Relaxed structures: Fm-3m Ag(100) on I41/amd YSi2(001)

2 cells of Ag(100) on 1 of YSi2(001), with [010] along [010]; the film is strained by −3.2% and −3.2% in the plane and +4.2% along its normal. The learned potential PET-MAD placed the film on the substrate, for up to three pairs of terminations. DFT then relaxed up to 6 Å on each side of the interface, with the rest of the substrate held and the rest of the film rigid, and the same atoms of each slab alone.

The interface (Ag12Si8Y4), relaxed in r2SCAN+rVV10:
24
Lattice="3.9527 0 0 0 3.9527 0 0 0 38.4" pbc="T T F"
Si 1.979 3.947 6.609
Y 0.004 1.974 7.705
Si 1.98 3.949 8.897
Si 1.98 1.973 10.146
Y 0 3.951 11.337
Si 1.976 1.976 12.455
Si 0 1.976 13.707
Y 1.976 3.952 14.843
Si 3.952 1.973 16.076
Si 3.948 3.949 17.374
Y 1.972 1.971 18.458
Si 3.95 3.946 19.661
Ag 3.949 1.97 21.275
Ag 1.973 3.946 21.276
Ag 1.973 1.969 23.436
Ag 3.95 3.945 23.459
Ag 3.95 1.968 25.59
Ag 1.974 3.944 25.591
Ag 1.976 1.969 27.746
Ag 3.952 3.945 27.746
Ag 3.945 1.962 29.877
Ag 1.968 3.939 29.877
Ag 1.968 1.963 31.979
Ag 3.945 3.939 31.979

The strained slab of Fm-3m Ag(100) alone (Ag12), relaxed in r2SCAN+rVV10:
12
Lattice="3.9527 0 0 0 3.9527 0 0 0 24" pbc="T T F"
Ag 3.95 1.965 6.703
Ag 1.974 3.942 6.703
Ag 1.974 1.965 8.806
Ag 3.95 3.942 8.806
Ag 3.952 1.966 10.936
Ag 1.976 3.942 10.936
Ag 1.978 1.967 13.064
Ag 0.002 3.944 13.064
Ag 3.947 1.961 15.195
Ag 1.971 3.937 15.195
Ag 1.971 1.962 17.297
Ag 3.947 3.938 17.297
